Relaxed structures: Im-3m Nb(110) on F-43m SiC(110)

11 cells of Nb(110) on 6 of SiC(110), with [1-13] along [1-1-2]; the film is strained by −2.5% and −2.5% in the plane and +4.1% along its normal. The learned potential PET-MAD placed the film on the substrate, for up to three pairs of terminations. DFT then relaxed up to 6 Å on each side of the interface, with the rest of the substrate held and the rest of the film rigid, and the same atoms of each slab alone.

The interface (C72Nb55Si72), relaxed in r2SCAN+rVV10:
199
Lattice="3.0762 4.3503 0 -12.3046 8.7007 0 0 0 43.2" pbc="T T F"
C -0.002 1.129 7.341
C -6.155 5.48 7.341
C -3.079 5.479 7.341
C -0.002 5.479 7.341
C -9.231 9.83 7.341
C -6.155 9.83 7.341
Si -1.542 1.952 7.578
Si -7.694 6.303 7.578
Si -4.618 6.303 7.578
Si -1.542 6.303 7.578
Si -10.77 10.653 7.578
Si -7.694 10.653 7.578
Si -0.001 0.003 8.81
C -4.616 3.291 8.847
C -1.54 3.291 8.847
C 1.536 3.291 8.847
Si -6.154 4.353 8.81
Si -3.077 4.353 8.81
Si -0.001 4.353 8.81
C -10.768 7.641 8.847
C -7.692 7.641 8.847
C -4.616 7.641 8.847
Si -9.23 8.703 8.81
Si -6.154 8.703 8.81
C -0.002 1.085 10.392
Si -1.539 2.173 10.418
Si 1.537 2.173 10.418
C -6.154 5.435 10.392
C -3.078 5.435 10.392
C -0.002 5.435 10.392
Si -7.692 6.523 10.418
Si -4.616 6.523 10.418
Si -1.539 6.523 10.418
C -9.23 9.785 10.392
C -6.154 9.785 10.392
Si -7.692 10.873 10.418
Si -0.001 0.003 11.932
C -4.616 3.267 11.936
C -1.54 3.267 11.936
C 1.536 3.267 11.936
Si -6.153 4.353 11.932
Si -3.077 4.353 11.932
Si -0.001 4.353 11.932
C -10.768 7.617 11.936
C -7.692 7.617 11.936
C -4.616 7.617 11.936
Si -9.229 8.703 11.932
Si -6.153 8.703 11.932
C 0 1.088 13.471
Si -1.538 2.175 13.471
Si 1.538 2.175 13.471
C -6.152 5.438 13.471
C -3.076 5.438 13.471
C 0 5.438 13.471
Si -7.69 6.526 13.471
Si -4.614 6.526 13.471
Si -1.538 6.526 13.471
C -9.229 9.788 13.471
C -6.152 9.788 13.471
Si -7.69 10.876 13.471
Si 0 0 15.009
C -4.614 3.263 15.009
C -1.538 3.263 15.009
C 1.538 3.263 15.009
Si -6.152 4.35 15.009
Si -3.076 4.35 15.009
Si 0 4.35 15.009
C -10.767 7.613 15.009
C -7.69 7.613 15.009
C -4.614 7.613 15.009
Si -9.229 8.701 15.009
Si -6.152 8.701 15.009
C 0 1.088 16.547
Si -1.538 2.175 16.547
Si 1.538 2.175 16.547
C -6.152 5.438 16.547
C -3.076 5.438 16.547
C 0 5.438 16.547
Si -7.69 6.526 16.547
Si -4.614 6.526 16.547
Si -1.538 6.526 16.547
C -9.229 9.788 16.547
C -6.152 9.788 16.547
Si -7.69 10.876 16.547
Si 0 0 18.085
C -4.614 3.263 18.085
C -1.538 3.263 18.085
C 1.538 3.263 18.085
Si -6.152 4.35 18.085
Si -3.076 4.35 18.085
Si 0 4.35 18.085
C -10.767 7.613 18.085
C -7.69 7.613 18.085
C -4.614 7.613 18.085
Si -9.229 8.701 18.085
Si -6.152 8.701 18.085
C -0.001 1.084 19.613
Si -1.529 2.184 19.642
C -6.146 5.439 19.619
C -3.063 5.451 19.622
C 0.007 5.451 19.622
Si -7.688 6.52 19.625
Si -4.609 6.529 19.635
Si -1.526 6.541 19.634
C -9.232 9.775 19.62
C -6.151 9.783 19.625
Si -10.768 10.865 19.602
Si -7.695 10.864 19.63
C 1.533 3.247 21.119
Si -9.24 13.027 21.132
C -4.588 3.295 21.18
C -1.519 3.286 21.205
Si -6.143 4.361 21.157
Si -3.05 4.379 21.159
Si 0.022 4.366 21.152
C -7.686 7.598 21.168
C -4.607 7.619 21.191
Si -9.23 8.667 21.15
Si -6.154 8.693 21.161
C -7.7 11.938 21.184
C -0.008 1.074 22.649
Si -10.766 10.811 22.62
C -6.148 5.461 22.679
C -3.03 5.517 22.672
C 0.035 5.484 22.684
Si -7.69 6.529 22.733
Si -1.477 6.586 22.747
C -9.243 9.751 22.668
C -6.154 9.793 22.695
Si -7.72 10.845 22.749
Si -1.502 2.211 22.783
Si -4.607 6.55 22.762
C 1.544 3.187 24.054
Si 0.113 4.33 24.135
Si 3.02 4.281 24.125
Si -6.115 4.355 24.179
Si -3.001 4.486 24.193
Si -9.277 8.664 24.215
Si -6.17 8.724 24.229
C -4.548 3.325 24.302
C -7.729 7.596 24.261
C -7.72 11.873 24.329
C -1.501 3.276 24.424
C -4.589 7.547 24.374
Nb -1.139 1.579 26.241
Nb 1.498 2.926 26.16
Nb -2.52 6.668 26.173
Nb -6.22 10.864 26.189
Nb -5.025 5.568 26.271
Nb -11.144 8.605 26.341
Nb -4.446 8.749 26.347
Nb -3.192 3.395 26.377
Nb -6.955 7.561 26.414
Nb -8.712 9.904 26.442
Nb -0.712 4.63 26.456
Nb -0.815 3.173 28.743
Nb -5.293 3.995 28.724
Nb 1.734 4.468 28.713
Nb -2.799 5.159 28.73
Nb -4.694 7.172 28.718
Nb -9.091 8.067 28.75
Nb -6.611 9.233 28.743
Nb -11.073 10.054 28.748
Nb -8.542 11.264 28.744
Nb -7.187 6.023 28.77
Nb -0.29 6.34 28.768
Nb -1.048 1.683 31.165
Nb 1.468 2.87 31.165
Nb -3.006 3.661 31.165
Nb -0.489 4.847 31.165
Nb -4.964 5.638 31.165
Nb -2.447 6.824 31.165
Nb -6.921 7.615 31.165
Nb -11.396 8.407 31.165
Nb -4.404 8.802 31.165
Nb -8.879 9.593 31.165
Nb -6.362 10.779 31.165
Nb -0.77 3.265 33.59
Nb -5.245 4.056 33.59
Nb 1.747 4.451 33.59
Nb -2.728 5.242 33.59
Nb -7.202 6.033 33.59
Nb -0.211 6.429 33.59
Nb -4.685 7.22 33.59
Nb -9.16 8.011 33.59
Nb -6.643 9.197 33.59
Nb -11.117 9.988 33.59
Nb -8.6 11.175 33.59
Nb -1.052 1.681 35.892
Nb 1.464 2.868 35.892
Nb -3.01 3.659 35.892
Nb -0.493 4.845 35.892
Nb -4.968 5.636 35.892
Nb -2.451 6.822 35.892
Nb -6.925 7.614 35.892
Nb -11.399 8.405 35.892
Nb -4.408 8.8 35.892
Nb -8.883 9.591 35.892
Nb -6.366 10.777 35.892

The strained slab of Im-3m Nb(110) alone (Nb55), relaxed in r2SCAN+rVV10:
55
Lattice="3.0762 4.3503 0 -12.3046 8.7007 0 0 0 23.04" pbc="T T F"
Nb -0.995 1.667 6.769
Nb 1.523 2.853 6.769
Nb -2.952 3.645 6.77
Nb -0.435 4.832 6.77
Nb -4.909 5.622 6.77
Nb -2.393 6.809 6.769
Nb -6.868 7.6 6.77
Nb -11.342 8.39 6.77
Nb -4.35 8.786 6.77
Nb -8.825 9.577 6.77
Nb -6.307 10.764 6.77
Nb -0.715 3.251 9.1
Nb -5.19 4.042 9.1
Nb 1.801 4.437 9.1
Nb -2.673 5.229 9.1
Nb -7.147 6.02 9.1
Nb -0.156 6.415 9.1
Nb -4.631 7.206 9.1
Nb -9.105 7.997 9.1
Nb -6.588 9.184 9.1
Nb -11.063 9.974 9.1
Nb -8.546 11.161 9.1
Nb -0.995 1.671 11.517
Nb 1.522 2.857 11.517
Nb -2.953 3.648 11.517
Nb -0.436 4.835 11.517
Nb -4.91 5.626 11.517
Nb -2.393 6.812 11.517
Nb -6.868 7.603 11.517
Nb -11.342 8.394 11.517
Nb -4.351 8.789 11.517
Nb -8.825 9.58 11.517
Nb -6.308 10.767 11.517
Nb -0.717 3.252 13.942
Nb -5.191 4.043 13.942
Nb 1.8 4.439 13.942
Nb -2.674 5.23 13.942
Nb -7.149 6.021 13.942
Nb -0.158 6.416 13.942
Nb -4.632 7.207 13.942
Nb -9.106 7.998 13.942
Nb -6.589 9.185 13.942
Nb -11.064 9.976 13.942
Nb -8.547 11.162 13.942
Nb -0.999 1.669 16.244
Nb 1.518 2.855 16.244
Nb -2.956 3.646 16.244
Nb -0.44 4.832 16.244
Nb -4.914 5.624 16.244
Nb -2.397 6.81 16.244
Nb -6.872 7.601 16.244
Nb -11.346 8.392 16.244
Nb -4.355 8.787 16.244
Nb -8.829 9.578 16.244
Nb -6.312 10.765 16.244
